Relaxed surfaces of Ba3CrO5 (I4/mcm)

Miller indices refer to the conventional cell with roughly a = 7.3 Å, c = 11.7 Å. A slab's termination, or an adsorbate's site, needn't be the most stable one. Unless it was free, the lattice is the bulk crystal's, which may come from another functional.

A (101) slab (24 Ba, 8 Cr and 40 O atoms), relaxed in r2SCAN+U with the first 38 atoms held:
72
Lattice="7.8025 0 0 -1.0002 12.8852 0 0 0 28.1747" pbc="T T F"
O 0 4.119 9.743
O 3.401 10.562 9.743
O 0.611 0.796 9.878
O 4.012 7.239 9.878
Ba 6.102 2.38 10.856
Ba 1.701 8.823 10.856
O 4.714 4.631 11.021
O 0.313 11.073 11.021
Ba 2.201 2.957 11.29
Cr 3.901 6.179 11.29
Ba 5.602 9.4 11.29
Cr -0.5 12.621 11.29
O 2.165 5.977 11.559
O 5.566 12.419 11.559
Ba 7.326 5.853 11.724
Ba 2.925 12.296 11.724
O 1.313 0.425 12.702
O 4.714 6.868 12.702
O 4.401 1.796 12.837
O 0 8.238 12.837
O 7.49 3.166 12.972
O 3.088 9.608 12.972
Ba 4.878 4.181 13.95
Ba 0.477 10.623 13.95
O 2.237 4.057 14.115
O 5.638 10.499 14.115
Ba 6.602 0.634 14.384
Cr 0.5 3.855 14.384
Ba 2.201 7.076 14.384
Cr 3.901 10.298 14.384
O -0.313 5.403 14.652
O 3.088 11.845 14.652
Ba 2.701 1.211 14.817
Ba 6.102 7.654 14.817
O 0.39 2.795 15.795
O 3.791 9.237 15.795
O 4.401 5.915 15.931
O 0 12.357 15.931
O -0.973 12.73 7.118
O 3.093 0.931 7.231
O 6.169 7.336 7.208
Ba 0.533 2.096 7.472
O 1.196 8.541 7.911
Ba 3.92 8.875 7.887
O 5.644 2.395 8.037
Cr 3.882 2.072 8.244
Cr -0.577 8.316 8.198
Ba 0.845 11.606 8.219
O 3.04 3.664 8.381
Ba 5.585 5.091 8.486
O 6.339 9.786 8.641
Ba 4.982 12.405 8.603
Ba 1.59 5.726 8.735
O -0.456 7.319 9.696
O 3.894 1.293 9.855
O 0.508 8.741 15.818
O 4.856 2.715 15.978
Ba 2.81 4.308 16.939
O 5.864 0.247 17.032
Ba 6.222 10.514 17.07
Ba 6.618 4.942 17.188
O 1.36 6.369 17.293
Cr 0.519 7.962 17.43
Cr 4.978 1.717 17.476
Ba 2.555 11.313 17.454
O 6.559 7.64 17.637
Ba 0.481 1.158 17.787
O 3.205 1.492 17.761
Ba 3.869 7.939 18.204
O 1.308 9.103 18.443
O 6.035 2.696 18.466
O 4.374 10.189 18.556

A (101) slab with H added as an adsorbate (24 Ba, 8 Cr, 1 H and 40 O atoms, net moment 1 μB), relaxed in r2SCAN+U with the first 21 atoms held:
73
Lattice="7.8025 0 0 -1.0002 12.8852 0 0 0 28.1747" pbc="T T F"
O -0.973 12.73 7.119
O 3.093 0.931 7.232
O 6.169 7.336 7.208
Ba 0.533 2.096 7.472
O 1.196 8.541 7.912
Ba 3.92 8.875 7.887
O 5.644 2.395 8.038
Cr 3.882 2.072 8.244
Cr -0.577 8.316 8.198
Ba 0.845 11.606 8.219
O 3.04 3.664 8.382
Ba 5.585 5.091 8.486
O 6.339 9.786 8.641
Ba 4.982 12.405 8.604
Ba 1.59 5.726 8.735
O 0 4.119 9.744
O -0.456 7.319 9.697
O 3.401 10.562 9.744
O 0.611 0.796 9.879
O 3.894 1.293 9.856
O 4.012 7.239 9.879
Ba 6.156 2.359 10.894
Ba 1.648 8.834 10.861
O 4.728 4.665 11.036
O 0.27 11.078 11.049
Ba 2.217 2.9 11.244
Cr 3.863 6.188 11.311
Ba 5.634 9.444 11.295
Cr -0.528 12.642 11.309
O 2.121 5.921 11.439
O 5.53 12.417 11.518
Ba 2.897 12.346 11.735
Ba 7.304 5.89 11.819
O 1.293 0.443 12.717
O 4.604 6.884 12.738
O -0.039 8.267 12.816
O 4.422 1.831 12.93
O 7.536 3.177 13.076
O 3.07 9.645 13.062
Ba 4.849 4.2 13.944
Ba 0.458 10.663 14.009
O 5.633 10.587 14.224
O 2.243 4.243 14.261
Cr 3.895 10.364 14.444
Ba 6.432 0.746 14.507
Cr 0.516 3.927 14.452
Ba 2.062 7.186 14.472
O -0.349 5.461 14.676
O 3.086 11.921 14.681
Ba 2.686 1.282 14.934
Ba 6.002 7.728 14.873
O 0.412 8.804 15.807
O 0.475 2.953 15.941
O 3.795 9.35 15.91
O 4.832 2.744 15.979
O 0.134 12.284 16.212
O 4.41 5.926 16.254
Ba 2.769 4.261 17.026
Ba 6.19 10.695 17.124
O 5.928 0.173 17.151
Ba 6.63 4.94 17.261
O 1.408 6.559 17.308
Ba 2.453 11.553 17.419
Cr 0.458 8.085 17.465
Cr 5.001 1.765 17.563
O 3.095 1.46 17.713
O 6.509 7.794 17.688
Ba 0.442 1.26 17.981
Ba 3.786 7.885 18.045
O 1.268 9.271 18.412
O 6.277 2.775 18.502
O 4.376 10.289 18.968
H 4.276 10.478 19.903

A (101) slab with H added as an adsorbate (24 Ba, 8 Cr, 1 H and 40 O atoms, net moment 1 μB), relaxed in r2SCAN+U with the first 21 atoms held:
73
Lattice="7.8025 0 0 -1.0002 12.8852 0 0 0 28.1747" pbc="T T F"
O -0.973 12.73 7.119
O 3.093 0.931 7.232
O 6.169 7.336 7.208
Ba 0.533 2.096 7.472
O 1.196 8.541 7.912
Ba 3.92 8.875 7.887
O 5.644 2.395 8.038
Cr 3.882 2.072 8.244
Cr -0.577 8.316 8.198
Ba 0.845 11.606 8.219
O 3.04 3.664 8.382
Ba 5.585 5.091 8.486
O 6.339 9.786 8.641
Ba 4.982 12.405 8.604
Ba 1.59 5.726 8.735
O 0 4.119 9.744
O -0.456 7.319 9.697
O 3.401 10.562 9.744
O 0.611 0.796 9.879
O 3.894 1.293 9.856
O 4.012 7.239 9.879
Ba 6.156 2.355 10.901
Ba 1.645 8.833 10.866
O 4.748 4.672 11.048
O 0.254 11.066 11.04
Ba 2.226 2.897 11.237
Cr 3.877 6.197 11.318
Ba 5.614 9.449 11.305
Cr -0.527 12.634 11.302
O 2.139 5.904 11.442
O 5.532 12.432 11.536
Ba 2.892 12.325 11.724
Ba 7.33 5.896 11.83
O 1.308 0.419 12.71
O 4.632 6.903 12.735
O 4.398 1.814 12.905
O -0.003 8.258 12.871
O 3.061 9.715 12.956
O 7.545 3.125 13.135
Ba 4.864 4.187 13.927
Ba 0.446 10.659 14.039
O 5.618 10.549 14.188
O 2.261 4.189 14.271
Cr 3.877 10.3 14.407
Ba 6.478 0.648 14.465
Cr 0.531 3.915 14.483
Ba 2.093 7.219 14.527
O -0.333 5.45 14.675
O 3.068 11.855 14.742
Ba 2.691 1.273 14.861
Ba 6.058 7.732 14.885
O 3.755 9.096 15.69
O 4.87 2.614 15.943
O 0.503 3.022 16.038
O 0.499 8.968 15.991
O 4.461 5.833 16.122
O -0.086 12.539 16.104
Ba 2.803 4.325 17.045
O 5.826 0.253 17.172
Ba 6.095 10.656 17.183
Ba 6.661 4.989 17.252
O 1.361 6.484 17.348
Cr 4.948 1.756 17.525
Ba 2.426 11.466 17.463
Cr 0.412 8.068 17.576
O 3.182 1.515 17.813
O 6.456 7.626 17.766
Ba 0.457 1.262 17.901
Ba 3.921 7.821 18.128
O 5.933 2.781 18.527
O 4.098 10.108 18.527
O 0.45 9.881 18.618
H 0.32 9.738 19.56

A (101) slab with H added as an adsorbate (24 Ba, 8 Cr, 1 H and 40 O atoms, net moment 1 μB), relaxed in r2SCAN+U with the first 21 atoms held:
73
Lattice="7.8025 0 0 -1.0002 12.8852 0 0 0 28.1747" pbc="T T F"
O -0.973 12.73 7.119
O 3.093 0.931 7.232
O 6.169 7.336 7.208
Ba 0.533 2.096 7.472
O 1.196 8.541 7.912
Ba 3.92 8.875 7.887
O 5.644 2.395 8.038
Cr 3.882 2.072 8.244
Cr -0.577 8.316 8.198
Ba 0.845 11.606 8.219
O 3.04 3.664 8.382
Ba 5.585 5.091 8.486
O 6.339 9.786 8.641
Ba 4.982 12.405 8.604
Ba 1.59 5.726 8.735
O 0 4.119 9.744
O -0.456 7.319 9.697
O 3.401 10.562 9.744
O 0.611 0.796 9.879
O 3.894 1.293 9.856
O 4.012 7.239 9.879
Ba 6.153 2.357 10.916
Ba 1.644 8.834 10.856
O 0.269 11.077 11.04
O 4.737 4.661 11.05
Ba 2.207 2.902 11.23
Cr 3.862 6.184 11.31
Ba 5.625 9.443 11.301
Cr -0.516 12.642 11.307
O 2.124 5.894 11.431
O 5.546 12.432 11.556
Ba 2.904 12.334 11.735
Ba 7.313 5.903 11.833
O 1.328 0.44 12.704
O 4.592 6.886 12.738
O -0.044 8.269 12.809
O 4.435 1.83 12.976
O 3.06 9.719 12.966
O 7.541 3.138 13.127
Ba 4.853 4.188 13.961
Ba 0.443 10.656 14.011
O 5.613 10.551 14.218
O 2.244 4.212 14.294
Cr 3.869 10.326 14.418
Ba 6.54 0.596 14.495
Cr 0.511 3.921 14.485
Ba 2.086 7.209 14.498
O -0.362 5.455 14.687
O 3.088 11.894 14.727
Ba 2.722 1.268 14.9
Ba 5.97 7.75 14.862
O 3.67 9.175 15.736
O 0.387 8.825 15.832
O 0.458 3.026 16.035
O -0.079 12.483 16.005
O 4.862 2.889 16.198
O 4.399 5.929 16.156
Ba 2.749 4.368 17.026
O 5.919 0.236 17.244
Ba 6.587 5.03 17.219
Ba 6.225 10.631 17.245
O 1.365 6.552 17.324
Cr 0.428 8.076 17.471
Ba 2.517 11.389 17.487
Cr 4.897 1.694 17.584
O 3.096 1.368 17.715
O 6.486 7.722 17.669
Ba 0.523 1.205 17.867
Ba 3.795 7.94 18.198
O 1.127 9.293 18.461
O 4.289 10.193 18.571
O 6.285 2.823 18.776
H 6.086 2.674 19.704

A (101) slab with H added as an adsorbate (24 Ba, 8 Cr, 1 H and 40 O atoms, net moment 1 μB), relaxed in r2SCAN+U with the first 21 atoms held:
73
Lattice="7.8025 0 0 -1.0002 12.8852 0 0 0 28.1747" pbc="T T F"
O -0.973 12.73 7.119
O 3.093 0.931 7.232
O 6.169 7.336 7.208
Ba 0.533 2.096 7.472
O 1.196 8.541 7.912
Ba 3.92 8.875 7.887
O 5.644 2.395 8.038
Cr 3.882 2.072 8.244
Cr -0.577 8.316 8.198
Ba 0.845 11.606 8.219
O 3.04 3.664 8.382
Ba 5.585 5.091 8.486
O 6.339 9.786 8.641
Ba 4.982 12.405 8.604
Ba 1.59 5.726 8.735
O 0 4.119 9.744
O -0.456 7.319 9.697
O 3.401 10.562 9.744
O 0.611 0.796 9.879
O 3.894 1.293 9.856
O 4.012 7.239 9.879
Ba 6.155 2.36 10.923
Ba 1.655 8.832 10.853
O 0.265 11.066 11.038
O 4.736 4.663 11.059
Ba 2.219 2.916 11.221
Cr 3.87 6.19 11.32
Ba 5.612 9.444 11.288
Cr -0.547 12.623 11.289
O 2.126 5.913 11.423
O 5.516 12.391 11.492
Ba 2.886 12.326 11.72
Ba 7.318 5.913 11.848
O 1.264 0.412 12.705
O 4.608 6.891 12.746
O -0.004 8.303 12.846
O 4.406 1.821 12.931
O 3.124 9.733 12.955
O 7.513 3.169 13.166
Ba 4.852 4.182 14.005
Ba 0.453 10.648 13.997
O 2.242 4.263 14.252
O 5.641 10.651 14.31
Cr 3.894 10.351 14.428
Ba 6.318 0.712 14.54
Cr 0.521 3.969 14.505
Ba 2.081 7.236 14.497
O -0.337 5.506 14.698
O 3.053 11.899 14.698
Ba 2.553 1.263 14.815
Ba 5.986 7.754 14.919
O 3.67 9.19 15.732
O 0.41 8.898 15.847
O 4.523 2.513 16.023
O 0.485 3.067 16.051
O 4.57 5.849 16.187
O 0.285 12.579 16.473
Ba 2.818 4.428 17.063
O 6.005 0.324 17.161
Ba 6.708 5.084 17.349
O 1.431 6.614 17.284
Ba 6.318 10.751 17.257
Cr 0.5 8.132 17.479
Ba 2.565 11.377 17.47
Cr 5.019 1.819 17.644
O 6.564 7.785 17.716
Ba 0.421 1.417 18.075
Ba 3.891 7.999 18.275
O 1.258 9.305 18.476
O 3.143 2.213 18.593
O 6.097 2.896 18.595
O 4.394 10.222 18.591
H 3.392 2.329 19.515

A (101) slab with H added as an adsorbate (24 Ba, 8 Cr, 1 H and 40 O atoms, net moment 1 μB), relaxed in r2SCAN+U with the first 21 atoms held:
73
Lattice="7.8025 0 0 -1.0002 12.8852 0 0 0 28.1747" pbc="T T F"
O -0.973 12.73 7.119
O 3.093 0.931 7.232
O 6.169 7.336 7.208
Ba 0.533 2.096 7.472
O 1.196 8.541 7.912
Ba 3.92 8.875 7.887
O 5.644 2.395 8.038
Cr 3.882 2.072 8.244
Cr -0.577 8.316 8.198
Ba 0.845 11.606 8.219
O 3.04 3.664 8.382
Ba 5.585 5.091 8.486
O 6.339 9.786 8.641
Ba 4.982 12.405 8.604
Ba 1.59 5.726 8.735
O 0 4.119 9.744
O -0.456 7.319 9.697
O 3.401 10.562 9.744
O 0.611 0.796 9.879
O 3.894 1.293 9.856
O 4.012 7.239 9.879
Ba 6.156 2.358 10.919
Ba 1.645 8.835 10.859
O 0.265 11.073 11.039
O 4.734 4.662 11.053
Ba 2.221 2.906 11.227
Cr 3.863 6.188 11.314
Ba 5.624 9.438 11.301
Cr -0.527 12.636 11.299
O 2.123 5.91 11.429
O 5.536 12.423 11.544
Ba 2.898 12.325 11.725
Ba 7.312 5.905 11.837
O 1.316 0.435 12.696
O 4.598 6.887 12.742
O -0.038 8.276 12.824
O 4.415 1.823 12.942
O 3.075 9.722 12.97
O 7.537 3.143 13.146
Ba 4.853 4.182 13.985
Ba 0.442 10.672 14.023
O 2.251 4.252 14.274
O 5.619 10.58 14.259
Cr 3.873 10.33 14.429
Ba 6.452 0.623 14.517
Cr 0.526 3.94 14.491
Ba 2.077 7.223 14.48
O -0.35 5.469 14.697
O 3.083 11.9 14.723
Ba 2.648 1.269 14.833
Ba 5.976 7.74 14.887
O 3.67 9.172 15.739
O 0.398 8.843 15.83
O 0.509 3.023 16.027
O 4.599 2.665 16.082
O 0.036 12.511 16.122
O 4.474 5.868 16.2
Ba 2.783 4.393 17.07
O 5.897 0.228 17.214
Ba 6.688 5.068 17.293
O 1.398 6.58 17.324
Ba 6.267 10.67 17.26
Cr 0.468 8.111 17.474
Ba 2.559 11.435 17.507
Cr 5.117 1.835 17.621
O 6.526 7.776 17.697
Ba 0.398 1.273 17.952
Ba 3.832 7.978 18.237
O 3.081 1.524 18.333
O 6.263 2.868 18.548
O 1.19 9.319 18.454
O 4.319 10.221 18.585
H 3.288 1.507 19.276

A (101) slab with H added as an adsorbate (24 Ba, 8 Cr, 1 H and 40 O atoms, net moment 1 μB), relaxed in r2SCAN+U with the first 21 atoms held:
73
Lattice="7.8025 0 0 -1.0002 12.8852 0 0 0 28.1747" pbc="T T F"
O -0.973 12.73 7.119
O 3.093 0.931 7.232
O 6.169 7.336 7.208
Ba 0.533 2.096 7.472
O 1.196 8.541 7.912
Ba 3.92 8.875 7.887
O 5.644 2.395 8.038
Cr 3.882 2.072 8.244
Cr -0.577 8.316 8.198
Ba 0.845 11.606 8.219
O 3.04 3.664 8.382
Ba 5.585 5.091 8.486
O 6.339 9.786 8.641
Ba 4.982 12.405 8.604
Ba 1.59 5.726 8.735
O 0 4.119 9.744
O -0.456 7.319 9.697
O 3.401 10.562 9.744
O 0.611 0.796 9.879
O 3.894 1.293 9.856
O 4.012 7.239 9.879
Ba 6.156 2.36 10.894
Ba 1.651 8.84 10.861
O 0.226 11.067 11.035
O 4.754 4.677 11.056
Ba 2.228 2.896 11.228
Cr 3.874 6.197 11.318
Ba 5.598 9.458 11.308
Cr -0.539 12.639 11.305
O 2.14 5.896 11.446
O 5.518 12.439 11.547
Ba 2.878 12.298 11.742
Ba 7.326 5.898 11.832
O 1.271 0.438 12.719
O 4.605 6.899 12.755
O 4.419 1.862 12.92
O 0.004 8.224 12.855
O 2.955 9.744 12.969
O -0.229 3.16 13.141
Ba 4.882 4.205 13.943
Ba 0.495 10.656 13.976
O 2.281 4.255 14.317
Ba 6.384 0.635 14.387
Ba 2.101 7.249 14.433
Cr 3.914 10.341 14.438
O 5.753 10.559 14.392
Cr 0.549 3.936 14.504
O 2.967 11.949 14.582
O -0.331 5.456 14.721
Ba 2.68 1.266 14.853
Ba 6.049 7.767 14.89
O 4.875 2.618 15.934
O 0.517 8.855 15.882
O 0.533 3.015 16.05
O 3.978 9.294 16.01
O 4.542 5.864 16.301
O 0.165 12.376 16.388
Ba 2.851 4.292 17.042
O 5.893 0.236 17.1
Ba 6.224 10.643 17.094
Ba 6.71 5.004 17.296
O 1.48 6.524 17.32
Ba 2.477 11.376 17.318
Cr 5 1.728 17.499
Cr 0.563 8.063 17.502
O 6.619 7.753 17.746
O 3.248 1.51 17.828
Ba 0.515 1.273 17.943
Ba 3.89 7.882 18.091
O 5.992 2.75 18.504
O 1.405 9.195 18.489
O 4.426 10.334 18.965
H 4.339 10.544 19.898

A (101) slab with H added as an adsorbate (24 Ba, 8 Cr, 1 H and 40 O atoms, net moment 1 μB), relaxed in r2SCAN+U with the first 21 atoms held:
73
Lattice="7.8025 0 0 -1.0002 12.8852 0 0 0 28.1747" pbc="T T F"
O -0.973 12.73 7.119
O 3.093 0.931 7.232
O 6.169 7.336 7.208
Ba 0.533 2.096 7.472
O 1.196 8.541 7.912
Ba 3.92 8.875 7.887
O 5.644 2.395 8.038
Cr 3.882 2.072 8.244
Cr -0.577 8.316 8.198
Ba 0.845 11.606 8.219
O 3.04 3.664 8.382
Ba 5.585 5.091 8.486
O 6.339 9.786 8.641
Ba 4.982 12.405 8.604
Ba 1.59 5.726 8.735
O 0 4.119 9.744
O -0.456 7.319 9.697
O 3.401 10.562 9.744
O 0.611 0.796 9.879
O 3.894 1.293 9.856
O 4.012 7.239 9.879
Ba 6.164 2.365 10.89
Ba 1.656 8.819 10.859
O 4.708 4.654 11.033
O 0.285 11.085 11.06
Ba 2.201 2.917 11.247
Cr 3.871 6.187 11.314
Ba 5.647 9.422 11.289
Cr -0.527 12.643 11.309
O 2.128 5.921 11.465
O 5.536 12.412 11.527
Ba 2.896 12.335 11.714
Ba 7.318 5.848 11.851
O 1.27 0.44 12.742
O 4.614 6.887 12.735
O -0.003 8.303 12.831
O 4.427 1.771 12.941
O 7.407 3.273 13.027
O 3.13 9.648 13.059
Ba 4.899 4.204 13.928
Ba 0.494 10.638 13.988
O 5.674 10.628 14.257
Ba 6.454 0.756 14.375
O 2.369 4.159 14.428
Ba 2.035 7.092 14.449
Cr 0.543 3.889 14.492
Cr 3.933 10.363 14.45
O -0.421 5.492 14.625
O 3.091 11.898 14.708
Ba 2.711 1.302 14.888
Ba 6.034 7.714 14.855
O 0.468 8.838 15.836
O 3.854 9.37 15.937
O 4.954 2.613 15.958
O 0.666 2.956 16.151
O 4.521 5.925 16.294
O 0.208 12.311 16.381
Ba 2.856 4.261 17.031
O 5.962 0.215 17.114
Ba 6.254 10.656 17.107
Ba 6.73 4.956 17.207
O 1.465 6.541 17.277
Ba 2.49 11.436 17.413
Cr 5.065 1.709 17.513
Cr 0.533 8.067 17.468
O 6.589 7.778 17.709
O 3.321 1.43 17.838
Ba 0.559 1.27 17.967
Ba 3.869 7.851 18.048
O 1.369 9.216 18.444
O 6.043 2.727 18.53
O 4.462 10.285 18.963
H 4.394 10.474 19.901

A (101) slab (24 Ba, 8 Cr and 40 O atoms), relaxed in r2SCAN+U with the first 21 atoms held:
72
Lattice="7.8025 0 0 -1.0002 12.8852 0 0 0 28.1747" pbc="T T F"
O -0.973 12.73 7.119
O 3.093 0.931 7.232
O 6.169 7.336 7.208
Ba 0.533 2.096 7.472
O 1.196 8.541 7.912
Ba 3.92 8.875 7.887
O 5.644 2.395 8.038
Cr 3.882 2.072 8.244
Cr -0.577 8.316 8.198
Ba 0.845 11.606 8.219
O 3.04 3.664 8.382
Ba 5.585 5.091 8.486
O 6.339 9.786 8.641
Ba 4.982 12.405 8.604
Ba 1.59 5.726 8.735
O 0 4.119 9.744
O -0.456 7.319 9.697
O 3.401 10.562 9.744
O 0.611 0.796 9.879
O 3.894 1.293 9.856
O 4.012 7.239 9.879
Ba 6.157 2.356 10.908
Ba 1.647 8.841 10.86
O 4.739 4.665 11.048
O 0.262 11.075 11.045
Ba 2.222 2.894 11.24
Cr 3.864 6.189 11.31
Ba 5.619 9.447 11.305
Cr -0.525 12.639 11.307
O 2.125 5.905 11.438
O 5.536 12.426 11.545
Ba 2.894 12.329 11.735
Ba 7.317 5.907 11.832
O 1.309 0.425 12.716
O 4.602 6.894 12.733
O -0.041 8.286 12.815
O 4.405 1.819 12.919
O 3.068 9.73 12.978
O 7.543 3.134 13.156
Ba 4.861 4.188 13.935
Ba 0.434 10.657 14.023
O 2.258 4.216 14.288
O 5.607 10.58 14.274
Cr 3.861 10.324 14.448
Ba 6.458 0.655 14.49
Cr 0.527 3.936 14.499
Ba 2.079 7.208 14.486
O -0.337 5.471 14.686
O 3.049 11.876 14.764
Ba 2.679 1.271 14.891
Ba 5.975 7.733 14.88
O 3.675 9.126 15.726
O 0.392 8.821 15.826
O 4.856 2.632 15.945
O 0.5 3.056 16.063
O 4.49 5.838 16.169
O -0.031 12.54 16.189
Ba 2.821 4.352 17.06
O 5.856 0.298 17.169
Ba 6.26 10.645 17.235
Ba 6.648 5.026 17.274
O 1.407 6.551 17.318
Cr 4.955 1.784 17.533
Cr 0.463 8.075 17.466
Ba 2.517 11.474 17.557
O 6.522 7.737 17.687
O 3.196 1.552 17.838
Ba 0.462 1.313 17.936
Ba 3.815 7.984 18.213
O 1.181 9.294 18.442
O 5.934 2.826 18.526
O 4.314 10.239 18.553
